Relaxed point defects in In7Ir8K15O30 (P-1)

Each is one defect in a periodic cell, named by the atoms that it adds and removes. Nearby atoms may have rearranged, and its site needn't be the most stable one. Unless it was free, the lattice is the bulk crystal's, which may come from another functional.

O in place of one In atom (In13Ir16K30O61, charge -3), loosely relaxed in r2SCAN:
120
Lattice="-0.4189 -11.8454 0.002 11.858 0.003 -0.0054 -0.4451 -5.0028 11.6333" pbc="T T T"
Ir 2.737 -11.096 0.018
In 5.845 -10.152 0.02
Ir 9.129 -9.492 0.021
Ir 0.438 -8.723 0.027
In 1.504 -5.651 0.004
Ir 10.953 -3.171 0.002
Ir 2.272 -2.39 0.019
Ir 8.653 -0.794 0.011
In 11.841 -0.017 0.019
Ir 6.903 -7.097 0.064
Ir 4.592 -4.693 0.053
O 7.809 -10.837 0.97
O 10.916 -10.015 1.048
O 2.161 -9.359 0.997
O 8.685 -7.699 1.013
O 6.397 -5.268 1.036
O 0.882 -3.666 0.965
O 4.047 -2.893 1.018
O 10.429 -1.377 1.012
O 1.816 -0.587 1.04
O 4.502 -11.595 1.104
O 0.007 -6.934 1.116
O 9.641 -4.445 1.09
O 7.33 -2.07 1.092
O 5.791 -8.41 1.222
O 3.249 -5.765 1.192
K 4.053 -9.634 2.74
K 1.985 -7.435 2.72
K 5.013 -6.587 2.811
K 3.168 -12.856 2.891
K 6.41 -12.045 2.901
K 9.538 -11.347 2.879
K 0.949 -10.549 2.864
K 10.511 -8.229 2.876
K 8.183 -5.868 2.882
K 11.498 -4.991 2.896
K 5.856 -3.48 2.88
K 9.154 -2.604 2.91
K 0.421 -1.909 2.871
K 7.455 -8.995 2.955
K 2.715 -4.127 2.957
O 5.021 -13.37 4.75
O 7.712 -3.994 4.744
O 8.282 -12.597 4.834
O -0.488 -11.899 4.755
O 2.804 -11.003 4.829
O 5.965 -10.329 4.807
O 0.555 -8.701 4.751
O 3.59 -7.876 4.821
O 6.925 -7.069 4.821
O 10.018 -6.365 4.754
O 4.593 -4.803 4.849
O 10.994 -3.12 4.842
O 2.219 -2.399 4.796
O 9.106 -9.459 4.869
O 1.435 -5.478 4.85
In 6.868 -13.966 5.814
Ir 10.062 -13.163 5.818
In 1.4 -12.37 5.844
Ir 4.586 -11.573 5.801
Ir 7.775 -10.796 5.807
In 10.989 -9.998 5.809
Ir 2.312 -9.209 5.816
In 5.487 -8.436 5.764
Ir 8.688 -7.634 5.822
In 0.029 -6.845 5.817
Ir 3.207 -6.057 5.818
Ir 6.4 -5.283 5.807
In 9.595 -4.474 5.828
Ir 0.918 -3.685 5.84
In 4.101 -2.887 5.854
O -0.018 -13.733 6.812
O 6.39 -12.054 6.773
O 9.534 -11.365 6.785
O 4.084 -9.787 6.797
O 7.378 -8.968 6.792
O 1.906 -7.391 6.805
O 5.033 -6.557 6.773
O 8.189 -5.829 6.796
O 2.69 -4.255 6.809
O 8.747 -14.434 6.888
O 3.291 -12.842 6.88
O 0.969 -10.474 6.882
O 10.462 -8.128 6.886
O 11.463 -4.964 6.903
O 5.964 -3.507 6.877
K 8.21 -12.632 8.746
K -0.576 -11.863 8.657
K 5.935 -10.299 8.667
K 9.119 -9.449 8.71
K 3.638 -7.923 8.723
K 6.905 -7.091 8.686
K 4.555 -4.891 8.653
K 10.601 -14.944 8.791
K 5.074 -13.451 8.822
K 2.75 -11.005 8.784
K 0.542 -8.662 8.806
K 10.025 -6.322 8.795
K 1.447 -5.474 8.78
K 7.771 -3.934 8.809
K 1.991 -14.093 9.021
O 3.691 -15.142 10.478
O 0.984 -12.368 10.475
O 7.756 -10.8 10.548
O 5.493 -8.436 10.522
O 9.089 -16.321 10.645
O 0.51 -15.524 10.649
O 3.724 -12.391 10.588
O 10.948 -9.923 10.569
O 8.718 -7.6 10.646
O 0.014 -6.922 10.637
O 3.137 -6.098 10.65
O 6.475 -5.296 10.584
O 6.944 -13.874 10.663
O 10.025 -13.228 10.654
O 4.783 -11.398 10.693
O 2.394 -9.148 10.66
In 9.639 -11.317 11.627
In 7.32 -8.948 11.625
In 5.033 -6.555 11.622

O in place of one In atom (In13Ir16K30O61, charge -2, atomic moments summing to 0.9 μB), loosely relaxed in r2SCAN:
120
Lattice="-0.4189 -11.8454 0.002 11.858 0.003 -0.0054 -0.4451 -5.0028 11.6333" pbc="T T T"
Ir 2.733 -11.079 0.017
In 5.856 -10.16 0.02
Ir 9.138 -9.489 0.022
Ir 0.455 -8.727 0.026
In 10.079 -6.307 0.003
In 1.489 -5.637 0.005
Ir 10.957 -3.167 0.003
Ir 2.274 -2.38 0.019
Ir 8.655 -0.789 0.01
In 11.834 -0.023 0.009
Ir 6.892 -7.107 0.066
Ir 4.579 -4.704 0.054
O 7.82 -10.827 0.967
O 10.947 -10.005 1.039
O 2.098 -9.42 0.959
O 8.683 -7.698 1.007
O 6.385 -5.277 1.028
O 0.891 -3.653 0.963
O 4.048 -2.895 1.009
O 10.432 -1.372 1.006
O 1.825 -0.557 1.032
O 4.48 -11.575 1.105
O 0.023 -6.957 1.117
O 9.647 -4.441 1.089
O 7.332 -2.062 1.089
O 5.761 -8.421 1.21
O 3.233 -5.792 1.177
K 4.068 -9.639 2.79
K 1.985 -7.424 2.761
K 5.016 -6.584 2.817
K 3.174 -12.872 2.903
K 6.418 -12.041 2.908
K 9.54 -11.34 2.884
K 0.942 -10.563 2.928
K 10.494 -8.223 2.891
K 8.18 -5.862 2.887
K 11.498 -4.985 2.904
K 5.864 -3.482 2.884
K 9.157 -2.599 2.914
K 0.423 -1.906 2.876
K 7.444 -8.982 2.957
K 2.727 -4.137 2.956
O 5.026 -13.367 4.747
O 0.554 -8.699 4.749
O 7.713 -3.993 4.744
O 8.286 -12.593 4.833
O -0.485 -11.895 4.755
O 2.806 -11.005 4.828
O 5.964 -10.325 4.807
O 3.594 -7.876 4.822
O 6.924 -7.067 4.822
O 10.018 -6.363 4.752
O 1.437 -5.479 4.847
O 4.596 -4.804 4.847
O 10.997 -3.117 4.842
O 2.222 -2.4 4.791
O 9.104 -9.458 4.866
In 6.872 -13.963 5.811
Ir 10.064 -13.161 5.818
In 1.404 -12.372 5.846
Ir 4.589 -11.572 5.802
Ir 7.776 -10.794 5.807
In 10.984 -9.994 5.814
Ir 2.312 -9.208 5.815
In 5.491 -8.434 5.774
Ir 8.688 -7.632 5.822
In 0.027 -6.843 5.818
Ir 3.21 -6.057 5.817
Ir 6.402 -5.282 5.807
In 9.595 -4.473 5.825
Ir 0.92 -3.684 5.837
In 4.106 -2.886 5.845
O -0.013 -13.731 6.813
O 6.392 -12.052 6.775
O 9.533 -11.363 6.786
O 4.082 -9.786 6.799
O 7.38 -8.968 6.796
O 1.908 -7.392 6.802
O 5.034 -6.556 6.774
O 8.19 -5.828 6.796
O 2.695 -4.252 6.806
O 8.749 -14.43 6.886
O 3.295 -12.841 6.881
O 0.971 -10.473 6.882
O 10.461 -8.127 6.887
O 11.464 -4.962 6.901
O 5.967 -3.503 6.875
K -0.573 -11.849 8.638
K 4.57 -4.886 8.631
K 8.219 -12.632 8.745
K 5.933 -10.302 8.675
K 9.116 -9.448 8.713
K 3.638 -7.915 8.722
K 6.904 -7.093 8.688
K 1.449 -5.487 8.75
K 10.591 -14.944 8.766
K 5.095 -13.45 8.799
K 2.754 -10.996 8.777
K 0.534 -8.655 8.798
K 10.022 -6.323 8.789
K 7.778 -3.944 8.797
K 1.988 -14.093 8.959
O 3.65 -15.175 10.49
O 0.953 -12.402 10.487
O 5.48 -8.439 10.535
O 9.094 -16.314 10.647
O 0.514 -15.52 10.627
O 3.714 -12.425 10.565
O 7.753 -10.812 10.561
O 10.956 -9.929 10.582
O 0.02 -6.916 10.64
O 6.467 -5.285 10.596
O 6.95 -13.882 10.668
O 10.065 -13.227 10.675
O 4.761 -11.422 10.701
O 2.383 -9.14 10.663
O 8.717 -7.599 10.656
O 3.137 -6.056 10.67
In 7.316 -8.95 11.628
In 5.038 -6.559 11.629

K in place of one O atom (In14Ir16K31O59, charge +1), loosely relaxed in r2SCAN:
120
Lattice="-0.4189 -11.8454 0.002 11.858 0.003 -0.0054 -0.4451 -5.0028 11.6333" pbc="T T T"
Ir 0.483 -8.695 0.003
Ir 6.823 -6.979 -0.003
O 7.851 -10.802 0.939
O 8.641 -7.664 0.922
O 0.916 -3.627 0.942
O 4.091 -2.936 0.924
O 4.55 -11.574 1.049
O 10.958 -9.953 0.963
O 2.281 -9.244 0.996
O 5.543 -8.345 1.033
O 3.301 -6.013 1.011
O 9.658 -4.441 1.03
O 7.343 -2.036 1.019
O 10.432 -1.37 0.963
O 1.874 -0.543 0.957
O 0.028 -6.894 1.057
K 8.813 -6.033 2.838
K 6.33 -5.262 2.844
K 5.742 -2.727 2.807
K 0.421 -1.875 2.848
K 3.061 -12.812 2.883
K 6.54 -11.933 2.918
K 9.579 -11.337 2.862
K 0.95 -10.531 2.852
K 7.369 -8.909 2.883
K 10.545 -8.318 2.88
K 1.719 -7.418 2.945
K 11.576 -4.89 2.909
K 2.788 -4.212 2.869
K 9.174 -2.591 2.876
K 4.065 -9.893 2.972
K 4.548 -7.027 2.956
O -0.475 -11.898 4.722
O 6.906 -7.037 4.75
O 7.691 -4.005 4.666
O 2.233 -2.428 4.733
O 4.997 -13.272 4.791
O 8.289 -12.592 4.803
O 5.946 -10.31 4.826
O 9.089 -9.464 4.809
O 0.534 -8.745 4.799
O 10.103 -6.386 4.8
O 1.441 -5.504 4.825
O 4.607 -4.824 4.787
O 11.002 -3.126 4.806
O 2.773 -11.015 4.89
O 3.536 -7.953 4.907
In 6.881 -13.96 5.789
Ir 10.063 -13.172 5.78
In 1.377 -12.393 5.829
Ir 7.776 -10.793 5.785
In 10.963 -10.024 5.822
In 5.496 -8.423 5.824
Ir 8.694 -7.637 5.779
Ir 3.204 -6.071 5.812
Ir 6.403 -5.277 5.81
In 9.605 -4.476 5.805
Ir 0.922 -3.701 5.8
In 4.102 -2.892 5.811
Ir 4.574 -11.555 5.854
Ir 2.28 -9.237 5.887
In 0.034 -6.858 5.87
O 8.748 -14.441 6.835
O -0.026 -13.758 6.779
O 6.4 -12.048 6.768
O 9.538 -11.385 6.766
O 4.069 -9.768 6.844
O 7.391 -8.958 6.754
O 1.904 -7.381 6.824
O 5.029 -6.524 6.791
O 8.198 -5.832 6.757
O 2.703 -4.27 6.767
O 5.958 -3.486 6.849
O 3.274 -12.866 6.899
O 0.938 -10.524 6.926
O 10.422 -8.148 6.873
O 11.473 -4.953 6.894
K 5.952 -10.288 8.632
K 10.545 -14.979 8.741
K 1.809 -14.275 8.7
K 5.115 -13.377 8.724
K 8.247 -12.658 8.689
K -0.486 -11.915 8.689
K 2.799 -11.003 8.732
K 9.103 -9.46 8.682
K 0.513 -8.647 8.749
K 3.617 -7.885 8.697
K 6.924 -7.1 8.655
K 1.419 -5.515 8.74
K 4.539 -4.778 8.667
K 7.799 -3.961 8.723
K 10.006 -6.343 8.779
O 5.462 -8.442 10.45
O 3.653 -14.795 10.549
O 7.753 -10.833 10.475
O 10.957 -9.935 10.531
O 6.47 -5.28 10.531
O 9.103 -16.303 10.626
O 0.558 -15.478 10.649
O 6.943 -13.887 10.637
O 10.103 -13.233 10.639
O 1.341 -12.419 10.555
O 4.664 -11.519 10.606
O 0.031 -6.912 10.632
O 3.135 -6.018 10.635
O 2.385 -9.152 10.654
O 8.695 -7.625 10.673
In 5.042 -6.566 11.535
Ir 2.322 -16.057 11.63
In 5.522 -15.251 11.607
Ir 8.698 -14.469 11.603
In 3.221 -12.913 11.588
In 9.619 -11.311 11.557
In 0.954 -10.531 11.602
Ir 4.258 -9.785 11.615
In 7.214 -9.051 11.617
Ir 10.496 -8.162 11.608
Ir 1.853 -7.378 11.609
Ir 8.223 -5.805 11.604
In 11.403 -5.008 11.601

K in place of one O atom (In14Ir16K31O59, charge -1, atomic moments summing to 1.9 μB), loosely relaxed in r2SCAN:
120
Lattice="-0.4189 -11.8454 0.002 11.858 0.003 -0.0054 -0.4451 -5.0028 11.6333" pbc="T T T"
Ir 10.941 -3.023 0.096
Ir 8.797 -0.808 0.112
In 11.741 -0.114 0.244
O 7.828 -10.772 0.939
O 0.941 -3.661 0.902
O 4.083 -2.926 0.947
O 4.576 -11.529 1.037
O 10.961 -9.803 0.97
O 2.286 -9.247 0.965
O 5.553 -8.381 1.045
O 8.663 -7.656 0.953
O 0.077 -6.864 1.038
O 3.262 -6.009 1.019
O 6.372 -5.29 0.988
O 9.637 -4.474 1.03
O 7.302 -2.072 1.045
O 2.033 -0.558 0.952
K 9.469 -10.687 2.831
K 0.967 -10.537 2.793
K 10.559 -8.026 2.835
K 8.623 -3.144 2.84
K 1.061 -2.022 2.756
K 3.36 -12.823 2.857
K 6.516 -12.058 2.888
K 4.086 -9.749 2.908
K 7.252 -8.887 2.898
K 1.876 -7.408 2.884
K 5.038 -6.565 2.914
K 8.147 -5.985 2.881
K 11.476 -4.893 2.864
K 2.8 -4.329 2.888
K 5.745 -3.493 2.863
K 10.401 -1.388 2.891
O 5.059 -13.381 4.742
O -0.495 -11.914 4.706
O 0.528 -8.726 4.728
O 9.986 -6.34 4.75
O 8.316 -12.589 4.81
O 2.805 -11.039 4.809
O 5.967 -10.324 4.802
O 3.602 -7.9 4.801
O 1.416 -5.512 4.79
O 7.631 -4.056 4.822
O 10.968 -3.1 4.786
O 2.311 -2.455 4.792
O 9.069 -9.384 4.873
O 6.881 -7.063 4.856
O 4.585 -4.821 4.858
In 6.883 -13.962 5.826
Ir 10.07 -13.166 5.833
In 1.4 -12.392 5.793
Ir 4.595 -11.587 5.792
Ir 7.783 -10.78 5.798
In 10.977 -10.001 5.808
Ir 2.298 -9.233 5.785
In 5.476 -8.437 5.823
Ir 8.664 -7.61 5.841
In 0.001 -6.849 5.809
Ir 3.184 -6.082 5.796
In 9.588 -4.475 5.841
Ir 0.918 -3.71 5.772
In 4.13 -2.907 5.85
Ir 6.366 -5.294 5.869
O 0.003 -13.783 6.758
O 6.408 -12.045 6.762
O 9.555 -11.356 6.78
O 0.978 -10.501 6.848
O 4.064 -9.806 6.78
O 7.374 -8.97 6.806
O 1.887 -7.417 6.762
O 4.972 -6.557 6.817
O 8.172 -5.816 6.827
O 2.644 -4.296 6.764
O 8.756 -14.433 6.879
O 3.288 -12.862 6.877
O 10.441 -8.115 6.869
O 11.467 -4.955 6.859
O 5.954 -3.491 6.904
K -0.425 -12.037 8.62
K 4.401 -4.752 8.634
K 1.791 -14.309 8.729
K 5.107 -13.371 8.744
K 8.276 -12.627 8.724
K 2.805 -11.017 8.719
K 5.93 -10.303 8.673
K 9.143 -9.442 8.713
K 3.612 -7.884 8.701
K 6.887 -7.068 8.699
K 10.562 -15.025 8.816
K 0.496 -8.656 8.765
K 10.033 -6.308 8.833
K 1.367 -5.531 8.798
K 7.79 -3.968 8.793
O 11.033 -10.235 10.291
O 6.19 -5.204 10.338
O 3.644 -14.732 10.509
O 1.41 -12.44 10.505
O 7.727 -10.838 10.538
O 5.445 -8.47 10.519
O 9.147 -16.279 10.649
O 6.924 -13.874 10.616
O 10.102 -13.223 10.627
O 4.662 -11.523 10.635
O 2.387 -9.183 10.604
O 0.055 -6.871 10.628
O 3.15 -6.028 10.618
O 0.518 -15.522 10.699
O 8.756 -7.554 10.699
In 5.511 -15.289 11.538
In 9.664 -11.281 11.539
In 0.923 -10.548 11.513
In 5.068 -6.534 11.545
Ir 2.338 -16.048 11.596
Ir 8.717 -14.446 11.596
Ir 0.055 -13.688 11.604
In 3.242 -12.896 11.599
Ir 6.431 -12.102 11.624
Ir 4.14 -9.732 11.611
In 7.316 -8.95 11.56
Ir 1.877 -7.37 11.575

K in place of one O atom (In14Ir16K31O59, charge -3), loosely relaxed in r2SCAN:
120
Lattice="-0.4189 -11.8454 0.002 11.858 0.003 -0.0054 -0.4451 -5.0028 11.6333" pbc="T T T"
Ir 0.505 -8.691 0.001
O 8.667 -7.808 0.919
O 3.947 -2.899 0.91
O 4.525 -11.539 1.038
O 7.853 -10.808 0.975
O 11.006 -9.956 1.008
O 2.301 -9.22 0.996
O 0.052 -6.921 1.047
O 0.907 -3.62 0.974
O 10.463 -1.349 0.973
O 1.881 -0.492 1.006
O 5.511 -8.471 1.095
O 3.173 -6.022 1.056
O 9.897 -4.517 1.145
O 7.27 -1.797 1.152
In 6.302 -5.318 1.413
K 3.172 -12.862 2.829
K 9.558 -11.36 2.835
K 0.989 -10.517 2.836
K 10.497 -8.247 2.821
K 2.849 -4.207 2.846
K 9.089 -2.675 2.761
K 0.431 -1.883 2.823
K 6.456 -11.909 2.943
K 4.083 -9.786 2.937
K 7.346 -8.871 2.87
K 1.839 -7.397 2.896
K -0.24 -4.96 2.916
K 8.58 -5.935 2.989
K 5.852 -3.014 3.032
K 4.815 -6.767 3.163
O -0.461 -11.894 4.7
O 0.54 -8.736 4.743
O 2.268 -2.401 4.735
O 5.011 -13.258 4.842
O 8.289 -12.601 4.809
O 9.079 -9.48 4.794
O 6.893 -7.07 4.83
O 10.095 -6.4 4.807
O 1.473 -5.481 4.826
O 7.713 -3.987 4.768
O 11.023 -3.119 4.78
O 2.806 -11.007 4.878
O 5.943 -10.293 4.873
O 3.557 -7.918 4.908
O 4.589 -4.785 4.885
In 6.896 -13.947 5.835
Ir 10.079 -13.169 5.764
In 1.4 -12.376 5.816
Ir 7.779 -10.799 5.801
In 10.963 -10.026 5.777
Ir 8.686 -7.656 5.783
In 0.038 -6.859 5.81
Ir 3.205 -6.05 5.845
Ir 6.407 -5.274 5.817
In 9.613 -4.469 5.776
Ir 0.943 -3.68 5.785
Ir 4.584 -11.544 5.886
Ir 2.282 -9.221 5.857
In 5.492 -8.423 5.891
In 4.116 -2.867 5.861
O 8.208 -5.87 6.742
O 8.799 -14.454 6.825
O -0.008 -13.739 6.768
O 6.408 -12.028 6.815
O 9.557 -11.388 6.76
O 7.402 -8.978 6.786
O 10.418 -8.172 6.825
O 1.861 -7.381 6.786
O 5.023 -6.515 6.825
O 11.507 -4.93 6.843
O 2.696 -4.247 6.802
O 3.269 -12.842 6.932
O 0.938 -10.512 6.886
O 4.05 -9.751 6.862
O 5.97 -3.482 6.883
K 10.111 -6.244 8.612
K 10.575 -14.971 8.749
K 1.832 -14.242 8.732
K 8.283 -12.784 8.688
K -0.497 -11.89 8.72
K 9.068 -9.488 8.731
K 0.323 -8.608 8.668
K 3.47 -7.845 8.696
K 6.899 -7.139 8.717
K 4.557 -4.793 8.727
K 7.841 -4.142 8.654
K 5.161 -13.379 8.8
K 2.781 -10.95 8.795
K 5.93 -10.295 8.816
K 1.421 -5.506 8.751
O 7.042 -14.267 10.405
O 7.822 -11.123 10.413
O 1.99 -9.036 10.424
O 5.178 -8.347 10.372
O 8.967 -7.36 10.427
O 3.648 -14.781 10.535
O 1.341 -12.418 10.536
O 10.915 -9.946 10.502
O 6.463 -5.316 10.516
O 9.172 -16.353 10.554
O 0.56 -15.476 10.625
O 10.141 -13.266 10.633
O 4.616 -11.561 10.615
O -0.017 -6.839 10.554
O 3.103 -5.975 10.638
K 7.427 -8.843 11.399
Ir 4.015 -9.67 11.544
Ir 2.326 -16.03 11.63
In 5.547 -15.283 11.573
Ir 8.748 -14.555 11.566
In 3.259 -12.868 11.628
Ir 6.47 -12.229 11.581
In 9.574 -11.319 11.611
In 0.916 -10.501 11.565
Ir 10.528 -8.14 11.576
Ir 1.767 -7.321 11.572
In 5.038 -6.612 11.604
Ir 8.245 -5.774 11.584
In -0.441 -5 11.608

K in place of one O atom (In14Ir16K31O59, charge -2, atomic moments summing to 0.9 μB), loosely relaxed in r2SCAN:
120
Lattice="-0.4189 -11.8454 0.002 11.858 0.003 -0.0054 -0.4451 -5.0028 11.6333" pbc="T T T"
Ir 0.501 -8.698 0
In 3.698 -7.87 0.004
O 8.687 -7.823 0.948
O 3.934 -2.874 0.947
O 4.515 -11.542 1.043
O 7.848 -10.809 0.973
O 10.994 -9.961 0.993
O 2.297 -9.225 0.995
O 0.909 -3.625 0.97
O 10.466 -1.346 0.967
O 1.877 -0.507 0.988
O 5.522 -8.479 1.107
O 0.047 -6.931 1.054
O 3.162 -6.011 1.075
O 9.872 -4.517 1.143
O 7.268 -1.823 1.151
In 6.307 -5.331 1.304
K 3.165 -12.849 2.848
K 9.56 -11.355 2.84
K 0.981 -10.523 2.834
K 10.503 -8.252 2.836
K 9.113 -2.65 2.773
K 0.432 -1.881 2.826
K 6.453 -11.924 2.946
K 4.081 -9.785 2.948
K 7.352 -8.91 2.895
K 1.836 -7.404 2.908
K 11.603 -4.959 2.914
K 2.81 -4.199 2.875
K 8.54 -5.928 3.005
K 5.84 -3.057 3.029
K 4.828 -6.746 3.163
O -0.463 -11.892 4.706
O 0.543 -8.739 4.748
O 7.71 -3.988 4.733
O 2.266 -2.396 4.739
O 5.011 -13.266 4.827
O 8.289 -12.595 4.812
O 9.083 -9.477 4.807
O 6.897 -7.069 4.815
O 10.09 -6.401 4.792
O 1.469 -5.481 4.824
O 11.023 -3.116 4.778
O 2.804 -11.007 4.879
O 5.947 -10.296 4.873
O 3.564 -7.916 4.899
O 4.59 -4.779 4.864
In 6.894 -13.945 5.821
Ir 10.078 -13.168 5.764
In 1.397 -12.374 5.817
Ir 7.78 -10.796 5.806
In 10.968 -10.024 5.786
Ir 8.688 -7.652 5.785
In 0.037 -6.859 5.806
Ir 3.206 -6.048 5.833
Ir 6.406 -5.27 5.799
In 9.614 -4.468 5.768
Ir 0.942 -3.679 5.782
Ir 4.584 -11.546 5.88
Ir 2.286 -9.221 5.855
In 5.494 -8.425 5.884
In 4.113 -2.865 5.855
O 8.203 -5.855 6.735
O 8.79 -14.459 6.814
O -0.009 -13.739 6.767
O 6.407 -12.031 6.813
O 9.56 -11.387 6.763
O 7.401 -8.972 6.792
O 10.425 -8.166 6.833
O 1.867 -7.376 6.778
O 5.028 -6.509 6.811
O 11.506 -4.93 6.833
O 2.697 -4.248 6.793
O 3.271 -12.845 6.928
O 0.946 -10.508 6.891
O 4.056 -9.756 6.861
O 5.972 -3.483 6.868
K 10.117 -6.232 8.599
K 10.576 -14.971 8.737
K 1.828 -14.245 8.727
K 8.293 -12.78 8.665
K -0.489 -11.897 8.716
K 9.083 -9.494 8.722
K 0.369 -8.616 8.683
K 3.48 -7.836 8.674
K 6.899 -7.125 8.706
K 1.42 -5.501 8.739
K 4.551 -4.787 8.717
K 7.833 -4.105 8.664
K 5.145 -13.372 8.784
K 2.787 -10.969 8.782
K 5.935 -10.292 8.809
O 7.009 -14.199 10.441
O 7.825 -11.158 10.434
O 5.14 -8.346 10.403
O 8.991 -7.339 10.419
O 3.648 -14.778 10.542
O 1.345 -12.419 10.546
O 10.926 -9.944 10.505
O 2.073 -9.078 10.465
O 6.464 -5.309 10.517
O 9.16 -16.345 10.555
O 0.558 -15.477 10.621
O 10.139 -13.269 10.635
O 4.617 -11.554 10.645
O -0.007 -6.853 10.554
O 3.102 -5.979 10.636
K 7.444 -8.827 11.339
Ir 2.32 -16.033 11.626
In 5.532 -15.299 11.586
Ir 8.744 -14.555 11.568
Ir 6.503 -12.27 11.619
In 9.588 -11.324 11.617
In 0.898 -10.519 11.582
Ir 3.975 -9.633 11.599
Ir 10.53 -8.139 11.577
Ir 1.771 -7.326 11.572
In 5.035 -6.594 11.61
Ir 8.246 -5.774 11.585
In -0.444 -5.004 11.596

K in place of one In atom (In13Ir16K31O60, charge -2), loosely relaxed in r2SCAN:
120
Lattice="-0.4189 -11.8454 0.002 11.858 0.003 -0.0054 -0.4451 -5.0028 11.6333" pbc="T T T"
In 11.433 -11.848 0.012
In 5.93 -10.236 0.007
Ir 9.148 -9.482 0.004
Ir 0.448 -8.708 0.006
Ir 6.902 -7.09 0.002
Ir 10.948 -3.148 -0.004
Ir 2.28 -2.369 0.001
Ir 8.672 -0.797 0.004
O 7.85 -10.836 0.971
O 10.943 -9.979 1.022
O 8.682 -7.701 1.004
O 6.385 -5.277 0.987
O 0.88 -3.621 0.966
O 4.044 -2.896 1.007
O 10.443 -1.361 1.007
O 1.848 -0.562 1.018
O 4.517 -11.585 1.076
O 2.086 -9.43 1.09
O 0.017 -6.918 1.087
O 9.642 -4.431 1.078
O 7.34 -2.065 1.081
O 5.801 -8.447 1.193
O 3.206 -5.745 1.166
K 1.916 -7.403 2.831
K 5.036 -6.562 2.836
K 3.182 -12.863 2.883
K 6.436 -12.054 2.907
K 9.559 -11.333 2.885
K 0.914 -10.59 2.925
K 4.072 -9.715 2.855
K 10.509 -8.215 2.87
K 8.181 -5.86 2.865
K 11.485 -4.963 2.9
K 5.865 -3.482 2.861
K 9.163 -2.593 2.906
K 0.432 -1.889 2.879
K 7.456 -8.984 2.952
K 2.723 -4.117 2.954
O 5.024 -13.367 4.745
O 10.027 -6.354 4.734
O 7.712 -3.989 4.731
O 8.291 -12.593 4.829
O -0.484 -11.899 4.773
O 2.801 -11.015 4.844
O 5.964 -10.332 4.806
O 0.553 -8.706 4.761
O 3.599 -7.879 4.813
O 6.924 -7.06 4.806
O 1.435 -5.474 4.841
O 4.596 -4.797 4.84
O 11.002 -3.112 4.839
O 2.227 -2.392 4.801
O 9.116 -9.458 4.855
In 6.871 -13.964 5.807
Ir 10.062 -13.162 5.819
Ir 4.59 -11.577 5.809
Ir 7.782 -10.792 5.797
In 10.992 -9.996 5.822
Ir 2.316 -9.212 5.819
In 5.495 -8.431 5.767
Ir 8.694 -7.627 5.799
In 0.025 -6.84 5.816
Ir 3.212 -6.056 5.807
Ir 6.404 -5.276 5.799
In 9.596 -4.47 5.813
Ir 0.92 -3.684 5.836
In 4.113 -2.886 5.846
In 1.403 -12.368 5.859
O -0.021 -13.736 6.818
O 6.397 -12.053 6.769
O 9.537 -11.361 6.782
O 4.085 -9.788 6.798
O 7.395 -8.954 6.767
O 1.912 -7.389 6.792
O 5.034 -6.549 6.766
O 8.194 -5.826 6.778
O 2.695 -4.262 6.801
O 8.745 -14.435 6.877
O 3.295 -12.851 6.906
O 0.988 -10.473 6.903
O 10.458 -8.12 6.875
O 11.464 -4.96 6.896
O 5.966 -3.494 6.877
K 5.994 -10.238 8.625
K 8.212 -12.625 8.726
K -0.57 -11.859 8.665
K 9.123 -9.443 8.695
K 3.646 -7.922 8.704
K 6.91 -7.084 8.666
K 4.565 -4.882 8.652
K 10.553 -14.957 8.781
K 1.846 -14.238 8.818
K 2.83 -11.037 8.828
K 0.537 -8.651 8.781
K 10.023 -6.319 8.783
K 1.438 -5.521 8.761
K 7.775 -3.943 8.78
K 5.063 -13.359 8.855
O 3.722 -15.056 10.44
O 1.083 -12.335 10.44
O 4.837 -11.347 10.54
O 7.766 -10.801 10.533
O 5.49 -8.428 10.508
O 9.102 -16.318 10.638
O 0.52 -15.513 10.635
O 6.958 -13.888 10.638
O 10.05 -13.207 10.636
O 10.938 -9.91 10.564
O 2.377 -9.133 10.633
O 8.72 -7.595 10.638
O 0.016 -6.904 10.631
O 3.155 -6.074 10.631
O 6.485 -5.305 10.579
Ir 2.303 -16.091 11.632
K 3.23 -12.899 11.616
In 9.616 -11.31 11.627
In 0.97 -10.56 11.628
Ir 4.15 -9.697 11.624
In 7.318 -8.948 11.609
In 5.037 -6.577 11.619
